Relaxed point defects in NaNbS6 (Cc)

Each is one defect in a periodic cell, named by the atoms that it adds and removes. Nearby atoms may have rearranged, and its site needn't be the most stable one. Unless it was free, the lattice is the bulk crystal's, which may come from another functional.

Nb in place of one S atom (Na6Nb7S35, charge -2, atomic moments summing to 0.8 μB), loosely relaxed in r2SCAN+rVV10:
48
Lattice="-2.8128 6.295 -7.1418 2.8128 6.295 7.1418 8.3277 0 -7.1454" pbc="T T T"
S 4.544 6.311 -12.404
Nb 6.282 6.65 -10.836
S 4.223 6.794 -9.359
S 7.051 8.278 -9.182
Nb 0.902 6.361 -8.951
S 6.864 5.045 -8.785
S -1.036 5.943 -7.367
S 1.641 8.056 -7.239
Na 4.884 8.483 -7.21
S 5.85 11.114 -7.086
S 1.953 4.845 -7.022
S 6.167 5.748 -6.996
S 5.588 1.791 -6.921
S 3.156 5.909 -5.74
Nb 0.699 6.318 -5.374
Nb 8.211 6.174 -5.32
S -0.873 8.141 -5.212
S 3.052 1.793 -5.132
S 6.871 8.233 -5.104
S 3.715 10.086 -4.831
S 7.243 3.895 -4.707
S -0.829 4.556 -4.553
S 6.145 6.826 -3.754
Na 4.282 4.156 -3.702
S 0.956 4.64 -3.463
S 9.236 7.689 -3.464
S 1.744 7.814 -3.505
Na 0.21 10.283 -3.456
S 8.597 4.619 -3.374
Na 7.642 10.169 -3.342
S 4.924 10.772 -3.338
S 5.417 1.293 -3.243
S 2.95 6.685 -2.264
S 10.308 6.594 -2.099
Nb 7.794 6.456 -1.663
Nb 0.466 6.649 -1.708
S 6.072 4.614 -1.557
S 2.245 10.657 -1.453
S 3.013 2.476 -1.377
S 6.975 8.806 -1.066
Na 0.087 2.155 -0.076
S 5.698 6.022 -0.14
S 1.103 4.875 0.017
Na 3.589 8.179 0.097
S 0.801 8.072 0.245
S 2.384 5.602 1.424
Nb 7.482 6.105 1.858
S 5.188 6.549 3.185

S in place of one Na atom (Na5Nb6S37, charge +1), loosely relaxed in r2SCAN+rVV10:
48
Lattice="-2.8128 6.295 -7.1418 2.8128 6.295 7.1418 8.3277 0 -7.1454" pbc="T T T"
S 4.274 6.209 -12.787
S 6.848 6.469 -10.897
S 3.689 6.786 -9.297
Nb 1.185 6.421 -8.941
S 7.087 4.504 -8.687
S 7.677 8.793 -8.366
S -0.88 5.566 -7.562
S 6.489 5.896 -7.314
Na 4.672 8.381 -7.17
S 2.167 4.873 -7.08
S 5.271 2.011 -7.021
S 1.5 8.042 -7.027
S 6.027 11.366 -6.961
S 8.433 1.379 -6.655
S 3.183 5.983 -5.7
Nb 0.66 6.012 -5.414
Nb 8.186 6.099 -5.309
S -1.142 7.896 -5.237
S 6.632 8.042 -5.1
S 2.841 1.919 -5.033
S 3.775 10.208 -4.975
S -0.164 3.715 -4.818
S 7.429 3.807 -4.661
S 6.09 6.611 -3.736
S 5.128 10.939 -3.655
S 1.497 7.725 -3.624
Na 7.969 10.356 -3.593
Na 4.116 4.279 -3.463
S 1.155 4.513 -3.468
S 9.055 7.74 -3.507
S 5.294 1.557 -3.418
S 8.722 4.621 -3.315
S 2.696 6.772 -2.27
S 10.24 6.835 -2.122
Nb 0.23 6.485 -1.768
Nb 7.735 6.549 -1.717
S 2.777 10.524 -1.725
S 6.293 4.511 -1.433
S 6.73 8.821 -1.308
S 2.875 2.322 -1.209
S 5.641 6.026 -0.219
S 1.204 4.905 0.042
Na 3.698 8.367 -0.014
S 0.725 8.078 0.129
S 2.357 5.925 1.393
Nb 7.237 6.339 1.782
S 5.187 6.609 3.296
Na 3.26 4.292 3.702

S in place of one Na atom (Na5Nb6S37, charge +3), loosely relaxed in r2SCAN+rVV10:
48
Lattice="-2.8128 6.295 -7.1418 2.8128 6.295 7.1418 8.3277 0 -7.1454" pbc="T T T"
Na 5.235 4.177 -10.794
S 3.771 6.716 -9.365
Nb 1.295 6.443 -8.929
S 6.978 4.521 -8.531
S 8.015 1.46 -7.545
S -0.77 5.672 -7.484
S 6.517 6.05 -7.259
Na 4.55 8.373 -7.176
S 2.213 4.927 -6.981
S 1.59 8.03 -6.997
S 7.008 12.454 -6.046
S 3.196 6.017 -5.57
Nb 0.666 6.07 -5.29
Nb 8.159 6.147 -5.227
S 2.868 1.818 -5.054
S -0.844 8.006 -5.11
S 6.746 8.194 -5.128
S 3.802 10.12 -4.984
S 7.219 3.865 -4.822
S -0.187 3.761 -4.723
S 5.972 6.731 -3.927
Na 0.688 10.43 -3.798
S -1.394 6.612 -3.73
S 5.172 10.888 -3.692
Na 4.064 4.097 -3.577
S 5.397 1.437 -3.542
S 1.641 7.668 -3.366
S 1.121 4.492 -3.343
S 8.431 4.496 -3.337
S 8.977 7.653 -3.151
S 2.741 6.674 -2.021
Nb 0.214 6.39 -1.664
Nb 7.212 6.465 -1.736
S 2.81 10.602 -1.643
S 5.921 4.405 -1.406
S 6.424 8.765 -1.382
S -0.344 8.82 -1.348
S 3.055 2.36 -1.246
S 8.713 5.041 -0.15
S 5.366 5.872 -0.079
S 7.863 8.197 -0.09
S 0.842 8.168 0.127
Na 3.76 8.476 0.085
S 1.213 4.876 0.25
S 2.328 5.999 1.545
Nb 7.229 6.213 1.698
S 5.269 6.549 3.339
S 2.355 6.882 5.022

S in place of one Na atom (Na5Nb6S37, charge -1), loosely relaxed in r2SCAN+rVV10:
48
Lattice="-2.8128 6.295 -7.1418 2.8128 6.295 7.1418 8.3277 0 -7.1454" pbc="T T T"
Na 5.065 4.223 -10.734
S 3.751 6.654 -9.297
Nb 1.233 6.442 -8.843
S 7.016 4.608 -8.653
S 7.729 8.845 -8.358
S -0.81 5.871 -7.278
S 6.46 6.051 -7.324
Na 4.648 8.462 -7.223
S 5.352 1.78 -7.062
S 2.158 4.862 -6.999
S 1.789 8.026 -6.942
S 6.937 12.193 -5.764
S 3.321 5.855 -5.642
Nb 0.795 6.1 -5.261
Nb 8.085 6.147 -5.308
S 2.94 1.785 -5.066
S -0.728 8.08 -5.149
S 6.54 8.127 -5.114
S 7.258 3.825 -4.784
S 3.582 10.09 -4.781
S -0.106 3.792 -4.696
S -1.334 6.685 -3.774
S 5.958 6.668 -3.797
Na 0.525 10.425 -3.625
S 5.388 1.372 -3.488
Na 4.141 4.104 -3.524
S 8.907 7.758 -3.543
S 8.566 4.53 -3.387
S 1.678 7.707 -3.434
S 4.945 10.802 -3.424
S 1.225 4.527 -3.329
S 2.806 6.697 -2.05
Nb 7.581 6.495 -1.766
Nb 0.268 6.509 -1.707
S 6.121 4.485 -1.517
S 2.578 10.723 -1.48
S 0.061 1.788 -1.199
S 6.721 8.791 -1.196
S 3.229 2.461 -1.128
S 5.555 5.915 -0.161
S 8.584 4.914 0.024
S 1.135 4.897 0.127
Na 3.707 8.424 0.077
S 0.723 8.135 0.188
S 2.291 5.937 1.47
Nb 7.263 6.105 1.813
S 5.195 6.635 3.419
S 1.935 6.768 4.893

S in place of one Na atom (Na5Nb6S37, charge -3), loosely relaxed in r2SCAN+rVV10:
48
Lattice="-2.8128 6.295 -7.1418 2.8128 6.295 7.1418 8.3277 0 -7.1454" pbc="T T T"
S 3.777 6.676 -9.356
S 6.734 4.772 -8.956
Nb 1.262 6.468 -8.858
S 7.73 8.815 -8.344
S -0.872 6.079 -7.387
S 6.445 5.976 -7.335
Na 4.816 8.385 -7.271
S 5.251 1.772 -6.974
S 2.104 4.861 -7.011
S 1.879 8.022 -6.967
S 5.779 11.157 -7.032
S 6.944 12.202 -5.724
S 3.281 5.838 -5.647
Nb 8.319 5.995 -5.387
Nb 0.743 6.19 -5.304
S 6.631 7.922 -5.138
S -0.579 8.265 -5.143
S 2.897 1.761 -5.039
S -0.309 3.909 -4.864
S 7.506 3.708 -4.788
S 3.563 10.069 -4.746
S -1.339 6.843 -3.835
Na 7.804 10.317 -3.786
S 6.022 6.542 -3.741
S 5.375 1.384 -3.519
Na 4.148 4.158 -3.525
S 1.061 4.503 -3.461
S 1.737 7.662 -3.417
S 8.966 7.663 -3.421
S 4.943 10.769 -3.404
S 8.699 4.533 -3.329
S 2.755 6.475 -2.061
S 10.114 6.708 -2.057
Nb 0.185 6.447 -1.794
Nb 7.653 6.434 -1.712
S 6.201 4.414 -1.512
S 2.496 10.811 -1.469
S 3.371 2.51 -1.169
S 6.639 8.702 -1.17
S 0.079 2.771 -0.524
S 5.548 5.812 -0.154
S 1.016 4.498 -0.131
S 0.807 7.949 0.13
Na 3.65 8.3 0.082
S 2.418 6.292 1.627
Nb 7.236 6.092 1.842
Na 3.229 4.315 3.497
S 5.19 6.631 3.482

S in place of one Na atom (Na5Nb6S37, charge +2, atomic moments summing to 0.7 μB), loosely relaxed in r2SCAN+rVV10:
48
Lattice="-2.8128 6.295 -7.1418 2.8128 6.295 7.1418 8.3277 0 -7.1454" pbc="T T T"
Na 5.299 4.212 -10.807
S 3.761 6.79 -9.429
Nb 1.273 6.446 -8.952
S 7.122 4.534 -8.593
S 7.761 8.787 -8.32
S 7.901 1.582 -7.468
S -0.779 5.75 -7.5
S 6.552 5.962 -7.256
Na 4.713 8.328 -7.2
S 2.223 4.885 -7.076
S 1.68 8.027 -7.025
S 6.984 12.564 -6.018
S 3.274 5.936 -5.682
Nb 0.763 6.065 -5.339
Nb 8.173 6.164 -5.221
S -0.733 8.043 -5.15
S 2.773 1.815 -5.067
S 6.637 8.102 -5.067
S 3.796 10.142 -4.973
S -0.19 3.78 -4.778
S 7.434 3.808 -4.791
S 5.958 6.556 -3.918
S -1.312 6.676 -3.762
S 5.168 10.94 -3.704
S 5.331 1.497 -3.562
Na 0.545 10.313 -3.557
Na 4.006 4.157 -3.513
S 1.69 7.648 -3.465
S 1.15 4.489 -3.403
S 8.565 4.509 -3.28
S 8.914 7.706 -3.145
S 2.804 6.623 -2.09
Nb 7.215 6.432 -1.738
Nb 0.3 6.475 -1.683
S 2.741 10.629 -1.656
S 6.044 4.305 -1.401
S 6.277 8.665 -1.436
S 3.113 2.401 -1.219
S 8.689 5.093 -0.074
S 5.363 5.773 -0.131
S 7.73 8.225 -0.107
Na 3.613 8.448 0.031
S 1.26 4.908 0.246
S 0.765 8.115 0.226
S 2.349 5.957 1.61
Nb 7.16 6.243 1.703
S 5.209 6.549 3.349
S 2.33 7.026 5.069

S in place of one Na atom (Na5Nb6S37, charge -2, atomic moments summing to 0.7 μB), loosely relaxed in r2SCAN+rVV10:
48
Lattice="-2.8128 6.295 -7.1418 2.8128 6.295 7.1418 8.3277 0 -7.1454" pbc="T T T"
S 3.772 6.645 -9.321
Nb 1.244 6.454 -8.86
S 6.838 4.592 -8.847
S 7.704 8.756 -8.372
S -0.888 6.04 -7.378
S 6.482 5.918 -7.337
Na 4.779 8.394 -7.261
S 5.247 1.782 -6.976
S 2.105 4.86 -7.015
S 1.823 8.039 -6.975
S 5.787 11.168 -7.036
S 3.281 5.855 -5.667
S 6.938 12.217 -5.721
Nb 8.308 6.033 -5.354
Nb 0.739 6.164 -5.32
S 6.624 7.941 -5.151
S -0.674 8.192 -5.136
S 2.911 1.767 -5.033
S -0.258 3.866 -4.853
S 7.498 3.73 -4.761
S 3.555 10.075 -4.757
S 6.041 6.542 -3.765
S -1.352 6.754 -3.833
Na 7.795 10.348 -3.759
S 5.39 1.373 -3.491
Na 4.135 4.15 -3.527
S 1.112 4.5 -3.473
S 1.694 7.667 -3.432
S 8.963 7.689 -3.421
S 4.933 10.765 -3.408
S 8.716 4.548 -3.331
S 2.769 6.526 -2.098
S 10.118 6.741 -2.057
Nb 0.231 6.416 -1.777
Nb 7.653 6.445 -1.712
S 6.193 4.425 -1.516
S 2.482 10.8 -1.488
S 3.299 2.487 -1.182
S 6.644 8.714 -1.179
S 0.074 2.909 -0.628
S 5.556 5.832 -0.163
S 1.112 4.597 -0.059
S 0.789 7.959 0.121
Na 3.67 8.323 0.079
S 2.412 6.327 1.633
Nb 7.236 6.096 1.846
Na 3.241 4.323 3.477
S 5.186 6.63 3.471

S in place of one Nb atom (Na6Nb5S37, charge +1), loosely relaxed in r2SCAN+rVV10:
48
Lattice="-2.8128 6.295 -7.1418 2.8128 6.295 7.1418 8.3277 0 -7.1454" pbc="T T T"
S 3.722 6.604 -9.199
Nb 1.197 6.47 -8.86
S 7.003 4.406 -8.761
S 7.64 8.729 -8.368
S 6.374 5.703 -7.347
S -0.899 5.94 -7.314
S 5.512 1.785 -7.119
Na 4.477 8.51 -7.107
S 2.126 4.936 -6.965
S 1.614 8.14 -6.988
S 8.49 8.132 -6.667
S 6.999 12.151 -5.787
S 3.237 6.016 -5.619
S 7.785 5.326 -5.489
Nb 0.715 6.164 -5.274
S 3.07 1.882 -5.101
S -0.838 8.111 -5.093
S 6.647 8.388 -5.141
S 7.088 3.58 -4.754
S 3.554 10.151 -4.802
S -0.152 3.856 -4.742
S 6.12 6.898 -3.896
S -1.438 6.656 -3.789
Na 4.126 4.191 -3.551
Na 7.824 10.5 -3.601
S 9.3 7.68 -3.473
S 5.471 1.374 -3.441
S 8.734 4.518 -3.425
S 1.172 4.56 -3.353
S 1.505 7.767 -3.355
S 4.913 10.831 -3.422
Nb 7.77 6.507 -1.862
S 2.523 6.874 -1.814
Nb 0.114 6.423 -1.676
S 6.131 4.612 -1.604
S 2.492 10.786 -1.495
S 3.092 2.486 -1.257
S 6.942 8.841 -1.274
Na 0.132 1.945 -0.284
S 5.712 6.089 -0.251
S 8.596 4.892 0.021
S 1.154 4.81 0.182
Na 3.699 8.457 0.231
S 2.856 5.524 0.885
Nb 7.326 6.144 1.798
Na 3.537 4.204 3.229
S 5.23 6.725 3.336
S 1.898 6.279 4.79

S in place of one Nb atom (Na6Nb5S37, charge +3), loosely relaxed in r2SCAN+rVV10:
48
Lattice="-2.8128 6.295 -7.1418 2.8128 6.295 7.1418 8.3277 0 -7.1454" pbc="T T T"
Na 5.174 4.369 -10.936
S 3.71 6.497 -9.225
Nb 1.188 6.437 -8.882
S 7.126 4.483 -8.798
S 7.658 8.755 -8.367
S 5.602 1.818 -7.259
S 6.311 5.597 -7.32
S -0.911 5.945 -7.311
Na 4.456 8.408 -7.066
S 5.746 11.075 -7.088
S 2.102 4.858 -7.015
S 1.661 8.064 -7
S 8.49 8.169 -6.658
S 6.953 12.157 -5.841
S 7.7 5.355 -5.709
S 3.232 5.912 -5.661
Nb 0.729 6.14 -5.294
S 3.119 1.876 -5.16
S -0.738 8.144 -5.101
S 6.609 8.359 -5.057
S 3.448 10.131 -4.819
S 7.254 3.631 -4.661
S -0.175 3.841 -4.686
S 6.048 6.793 -3.931
S -1.382 6.73 -3.783
Na 4.082 4.129 -3.559
S 5.496 1.295 -3.472
S 4.85 10.77 -3.455
S 1.199 4.562 -3.351
S 9.082 7.657 -3.388
S 1.566 7.776 -3.409
S 8.585 4.228 -3.231
S 10.14 6.806 -1.991
S 2.607 6.904 -1.883
Nb 7.664 6.271 -1.843
Nb 0.193 6.51 -1.709
S 7.322 8.762 -1.622
S 5.981 4.517 -1.5
S 2.429 10.8 -1.519
S 3.145 2.478 -1.244
S 5.652 6.121 -0.278
Na 0.44 2.162 -0.216
S 1.231 4.942 0.155
Na 3.554 8.506 0.294
S 2.705 5.773 1.16
Nb 7.284 6.061 1.793
Na 3.449 4.219 3.319
S 5.227 6.76 3.303

S in place of one Nb atom (Na6Nb5S37, charge -1), loosely relaxed in r2SCAN+rVV10:
48
Lattice="-2.8128 6.295 -7.1418 2.8128 6.295 7.1418 8.3277 0 -7.1454" pbc="T T T"
S 3.803 6.629 -9.19
S 7.038 4.479 -8.867
Nb 1.263 6.474 -8.883
S 7.504 8.754 -8.581
S 6.363 5.797 -7.495
S -0.879 5.981 -7.412
Na 4.66 8.489 -7.125
S 2.111 4.852 -7.038
S 1.713 8.081 -6.995
S 5.883 11.155 -6.95
S 5.666 1.729 -6.914
S 7.79 6.043 -5.751
S 3.271 5.896 -5.712
S 7.139 12.127 -5.652
Nb 0.731 6.14 -5.371
S -0.793 8.145 -5.183
S 3.154 1.96 -5.021
S 6.38 7.784 -4.946
S -0.216 3.79 -4.848
S 7.046 4.305 -4.717
S 3.62 10.184 -4.721
S -1.378 6.646 -3.923
Na 7.899 10.125 -3.76
S 8.915 7.417 -3.613
S 1.168 4.495 -3.504
S 1.661 7.718 -3.514
S 5.559 1.461 -3.388
Na 4.232 4.376 -3.371
S 5.018 10.824 -3.373
S 8.344 4.225 -3.169
S 5.67 6.972 -3.248
S 10.239 6.655 -2.273
S 2.68 6.649 -2.078
Nb 0.223 6.485 -1.857
Nb 7.743 6.433 -1.643
S 2.483 10.824 -1.603
S 3.185 2.503 -1.221
S 6.201 4.529 -1.234
S 7.113 8.819 -1.062
Na 0.205 2.131 -0.305
S 1.116 4.858 -0.044
S 5.747 6.11 -0.012
S 0.517 8.179 -0.001
Na 3.572 8.259 0.171
S 2.796 5.516 0.878
Nb 7.421 6.192 1.918
Na 2.988 4.316 3.448
S 5.299 6.757 3.357

S in place of one Nb atom (Na6Nb5S37, charge -3), loosely relaxed in r2SCAN+rVV10:
48
Lattice="-2.8128 6.295 -7.1418 2.8128 6.295 7.1418 8.3277 0 -7.1454" pbc="T T T"
S 3.771 6.555 -9.217
Nb 1.215 6.464 -8.891
S 7.11 4.602 -8.793
S 7.519 8.601 -8.485
S -0.909 6.03 -7.397
S 5.855 5.346 -7.183
S 2.088 4.854 -7.051
Na 4.852 8.333 -7.129
S 1.736 8.089 -7.032
S 5.823 11.161 -6.998
S 5.656 1.732 -6.93
S 3.239 5.907 -5.72
S 7.07 12.094 -5.656
S 6.93 5.655 -5.597
Nb 0.732 6.166 -5.378
S -0.76 8.164 -5.161
S 3.146 1.992 -5.065
S -0.241 3.823 -4.918
S 6.468 8.31 -4.88
S 3.474 10.255 -4.767
S 7.111 3.655 -4.712
S -1.309 6.673 -3.863
Na 4.461 4.402 -3.565
S 1.186 4.462 -3.585
S 8.969 7.464 -3.642
Na 8.056 10.21 -3.637
S 1.795 7.703 -3.525
S 5.507 1.385 -3.389
S 4.886 10.836 -3.412
S 5.788 7.187 -3.311
S 8.428 4.153 -3.248
S 2.844 6.534 -2.181
Nb 0.411 6.464 -1.828
Nb 7.766 6.506 -1.727
S 2.415 10.855 -1.592
S 6.226 4.58 -1.344
S 3.205 2.531 -1.244
S 7.104 8.842 -1.071
Na 0.164 2.271 -0.332
S 5.73 6.142 -0.105
S 1.135 4.945 -0.032
S 0.704 8.108 -0.024
Na 3.604 8.222 0.096
S 2.728 5.606 1.049
Nb 7.362 6.196 1.872
S 5.248 6.83 3.338
Na 2.922 4.304 3.513
S 1.931 6.648 4.903

S in place of one Nb atom (Na6Nb5S37, charge -5), loosely relaxed in r2SCAN+rVV10:
48
Lattice="-2.8128 6.295 -7.1418 2.8128 6.295 7.1418 8.3277 0 -7.1454" pbc="T T T"
S 4.16 6.054 -12.708
S 3.692 6.533 -9.249
S 6.824 4.647 -8.943
Nb 1.163 6.362 -8.86
S 7.577 8.979 -8.756
S 6.515 6.011 -7.442
S -0.932 5.916 -7.35
Na 8.214 2.434 -7.159
Na 4.915 8.333 -7.216
S 2.068 4.791 -6.986
S 1.722 8.011 -7.034
S 5.382 1.929 -6.948
S 5.853 11.237 -6.881
S 3.263 5.852 -5.699
Nb 0.724 6.153 -5.329
S -0.83 8.147 -5.231
S 2.994 2.076 -4.865
S 6.958 3.66 -4.92
S 3.354 10.299 -4.856
S -0.226 3.835 -4.803
S 6.374 8.162 -4.828
S -1.391 6.672 -3.909
Na 7.776 10.316 -3.772
S 6.163 6.563 -3.565
S 1.658 7.748 -3.507
S 4.786 10.812 -3.491
S 1.132 4.568 -3.425
S 9.242 7.634 -3.371
S 5.356 1.395 -3.341
Na 4.269 4.353 -3.286
S 8.003 3.603 -3.224
S 2.718 6.601 -2.044
S 10.295 6.722 -1.858
Nb 0.181 6.549 -1.786
S 6.674 4.254 -1.712
Nb 7.721 6.493 -1.638
S 2.411 10.741 -1.537
S 6.898 8.807 -1.28
S 3.146 2.379 -1.228
S 1.092 4.895 -0.068
S 5.707 6.175 -0.1
S 0.502 8.375 -0.092
S 3.138 5.052 0.083
Na 3.332 7.82 0.582
Nb 7.203 6.272 1.851
S 1.179 6.462 2.156
Na 2.962 4.496 3.284
S 5.136 6.798 3.406

S in place of one Nb atom (Na6Nb5S37, charge +2, atomic moments summing to 0.7 μB), loosely relaxed in r2SCAN+rVV10:
48
Lattice="-2.8128 6.295 -7.1418 2.8128 6.295 7.1418 8.3277 0 -7.1454" pbc="T T T"
S 3.72 6.557 -9.194
Nb 1.197 6.452 -8.864
S 7.069 4.42 -8.826
S 7.615 8.724 -8.379
S 6.322 5.623 -7.388
S -0.899 5.924 -7.311
S 5.565 1.79 -7.139
Na 4.444 8.51 -7.083
S 5.795 11.16 -7.09
S 2.122 4.891 -6.983
S 1.632 8.102 -6.986
S 8.474 8.12 -6.69
S 7 12.175 -5.786
S 7.679 5.333 -5.692
S 3.242 5.962 -5.637
Nb 0.724 6.15 -5.29
S 3.107 1.909 -5.105
S -0.794 8.122 -5.105
S 6.6 8.356 -5.117
S 3.509 10.169 -4.81
S 7.199 3.622 -4.659
S -0.154 3.84 -4.706
S 6.091 6.845 -3.895
S -1.418 6.676 -3.808
Na 7.881 10.524 -3.709
Na 4.106 4.18 -3.501
S 9.19 7.625 -3.499
S 5.497 1.36 -3.43
S 1.197 4.569 -3.356
S 1.522 7.789 -3.395
S 4.892 10.816 -3.437
S 8.617 4.329 -3.334
S 10.266 6.6 -2.189
S 2.547 6.914 -1.855
Nb 7.753 6.409 -1.849
Nb 0.147 6.464 -1.719
S 6.092 4.576 -1.528
S 2.475 10.782 -1.509
S 7.106 8.812 -1.387
S 3.105 2.475 -1.238
S 5.707 6.123 -0.251
Na 0.268 2.014 -0.224
S 1.182 4.843 0.123
Na 3.631 8.465 0.289
S 2.794 5.599 0.954
Nb 7.323 6.135 1.809
Na 3.428 4.259 3.321
S 5.239 6.755 3.321

S in place of one Nb atom (Na6Nb5S37, charge -2, atomic moments summing to 0.7 μB), loosely relaxed in r2SCAN+rVV10:
48
Lattice="-2.8128 6.295 -7.1418 2.8128 6.295 7.1418 8.3277 0 -7.1454" pbc="T T T"
S 3.83 6.744 -9.251
S 7.022 4.319 -9.144
Nb 1.288 6.509 -8.888
S 7.416 8.691 -8.644
S 6.275 5.626 -7.812
S -0.827 5.994 -7.4
S 2.207 4.922 -7.053
Na 4.748 8.451 -7.139
S 1.738 8.111 -6.994
S 5.684 1.753 -6.868
S 5.884 11.157 -6.93
S 3.348 5.981 -5.721
S 7.654 6.132 -5.633
S 7.142 12.126 -5.637
Nb 0.787 6.164 -5.377
S -0.799 8.126 -5.173
S 3.097 1.938 -5.048
S -0.085 3.779 -4.931
S 6.38 7.834 -4.836
S 6.94 4.459 -4.673
S 3.64 10.181 -4.682
S -1.362 6.555 -3.987
Na 7.848 10.083 -3.831
S 1.252 4.507 -3.548
S 9.061 7.454 -3.483
S 5.503 1.518 -3.434
S 1.644 7.688 -3.441
S 5.046 10.866 -3.361
Na 4.254 4.45 -3.348
S 8.312 4.266 -3.179
S 5.655 7.073 -3.113
S 2.633 6.586 -1.998
Nb 0.139 6.372 -1.868
Nb 7.777 6.457 -1.594
S 2.531 10.828 -1.583
S 3.199 2.525 -1.212
S 6.243 4.539 -1.233
S 7.115 8.823 -1.009
Na 0.229 2.173 -0.32
S 0.991 4.83 0.024
S 5.742 6.098 0.007
S 0.433 8.157 -0.049
Na 3.54 8.176 0.163
S 2.783 5.395 0.828
Nb 7.413 6.204 1.921
S 5.283 6.744 3.362
Na 2.924 4.303 3.456
S 1.982 6.597 5.014

S in place of one Nb atom (Na6Nb5S37, charge -4, atomic moments summing to 0.7 μB), loosely relaxed in r2SCAN+rVV10:
48
Lattice="-2.8128 6.295 -7.1418 2.8128 6.295 7.1418 8.3277 0 -7.1454" pbc="T T T"
S 3.755 6.581 -9.256
S 6.808 4.613 -8.99
Nb 1.232 6.39 -8.865
S 7.493 8.938 -8.763
S 6.459 5.953 -7.474
S -0.898 5.96 -7.379
Na 8.15 2.341 -7.056
Na 4.865 8.338 -7.107
S 2.117 4.835 -6.98
S 1.737 8.036 -7.02
S 5.393 1.834 -6.898
S 5.841 11.188 -6.892
S 3.274 5.907 -5.669
S 7.001 12.284 -5.6
Nb 0.723 6.178 -5.342
S -0.819 8.187 -5.223
S 6.676 7.873 -5.021
S 6.926 3.901 -4.896
S 2.996 2.024 -4.848
S -0.223 3.848 -4.831
S 3.453 10.21 -4.804
S -1.419 6.688 -3.948
Na 7.786 10.189 -3.866
S 1.126 4.582 -3.454
S 1.631 7.76 -3.492
S 4.888 10.774 -3.459
S 5.405 1.399 -3.378
Na 4.363 4.371 -3.43
S 5.801 6.893 -3.418
S 9.093 7.529 -3.448
S 7.993 4.079 -3.22
S 2.639 6.627 -2.036
S 10.202 6.747 -1.892
Nb 0.102 6.543 -1.829
S 6.602 4.207 -1.635
Nb 7.652 6.418 -1.617
S 2.466 10.756 -1.522
S 3.199 2.412 -1.248
S 6.915 8.733 -1.216
S 0.97 4.854 -0.094
S 0.431 8.356 -0.103
S 5.64 6.102 -0.022
S 2.958 5.03 0.178
Na 3.434 7.982 0.423
Nb 7.229 6.218 1.872
S 1.498 6.454 2.124
Na 3.113 4.405 3.411
S 5.188 6.742 3.44

One Na vacancy (Na11Nb12S72, charge -1), relaxed in r2SCAN+rVV10:
95
Lattice="0 -12.59 0 11.1405 -6.295 -0.0036 -1.8013 0 14.286" pbc="T T T"
S 8.209 -17.115 0.14
S 4.916 -13.981 0.084
S 4.494 -10.801 0.136
S 1.184 -7.735 0.089
S 8.627 -7.697 0.082
S 0.761 -4.518 0.135
S 6.069 -12.962 1.433
S 2.352 -6.678 1.406
S 9.771 -6.681 1.429
Nb 3.534 -12.746 1.802
Nb -0.162 -6.488 1.82
Nb 7.266 -6.473 1.813
S 2.011 -10.787 1.993
S 9.46 -10.8 2.038
S 5.751 -4.495 2.032
S 2.636 -2.479 2.323
S 10.117 -15.091 2.357
S 6.369 -8.794 2.352
S 1.45 -12.213 3.346
S 8.879 -12.241 3.376
S 5.161 -5.939 3.366
Na 7 -14.717 3.543
Na 3.26 -8.422 3.533
Na -0.437 -2.126 3.539
S 4 -14.377 3.69
S 4.443 -11.178 3.651
S 0.298 -8.068 3.735
S 7.722 -8.09 3.721
S 0.753 -4.901 3.656
S 8.182 -4.901 3.658
S 5.611 -12.206 4.986
S 1.912 -5.906 5.008
S 9.334 -5.925 5.001
Nb 3.09 -12.417 5.375
Nb -0.614 -6.121 5.395
Nb 6.807 -6.127 5.385
S 9.01 -14.395 5.612
S 5.282 -8.099 5.608
S 1.572 -1.803 5.602
S 2.2 -10.1 5.91
S 9.641 -10.093 5.91
S 5.917 -3.806 5.902
S 0.992 -12.944 6.931
S 8.426 -12.942 6.936
S 4.701 -6.643 6.93
Na -0.886 -10.46 7.127
Na 6.543 -10.463 7.122
Na 2.821 -4.157 7.124
S 4.01 -13.993 7.222
S 0.309 -7.687 7.241
S 7.731 -7.692 7.23
S 7.279 -17.094 7.267
S 3.565 -10.804 7.268
S -0.145 -4.498 7.283
S 5.174 -12.971 8.559
S 1.461 -6.655 8.581
S 8.887 -6.657 8.564
Nb 2.645 -12.76 8.953
Nb -1.07 -6.461 8.967
Nb 6.356 -6.462 8.955
S 1.129 -10.778 9.175
S 8.552 -10.781 9.18
S 4.832 -4.487 9.166
S 9.177 -15.074 9.475
S 5.472 -8.78 9.477
S 1.747 -2.481 9.483
S 0.55 -12.222 10.511
S 7.97 -12.24 10.507
S 4.262 -5.93 10.507
Na 6.084 -14.734 10.715
Na 2.383 -8.415 10.703
Na -1.346 -2.102 10.731
S 3.115 -14.371 10.84
S 3.575 -11.196 10.783
S -0.607 -8.082 10.846
S 6.84 -8.067 10.838
S -0.149 -4.9 10.815
S 7.287 -4.908 10.795
S 4.73 -12.217 12.126
S 1.002 -5.939 12.15
S 8.416 -5.911 12.16
Nb 2.2 -12.405 12.532
Nb -1.525 -6.139 12.541
Nb 5.917 -6.116 12.534
S 8.102 -14.398 12.748
S 4.393 -8.091 12.738
S 0.688 -1.795 12.759
S 1.354 -10.088 13.054
S 8.735 -10.11 13.058
S 5.018 -3.817 13.088
S 0.093 -12.899 14.049
S 7.525 -12.962 14.083
S 3.808 -6.662 14.086
Na 5.655 -10.469 14.262
Na 1.929 -4.168 14.268
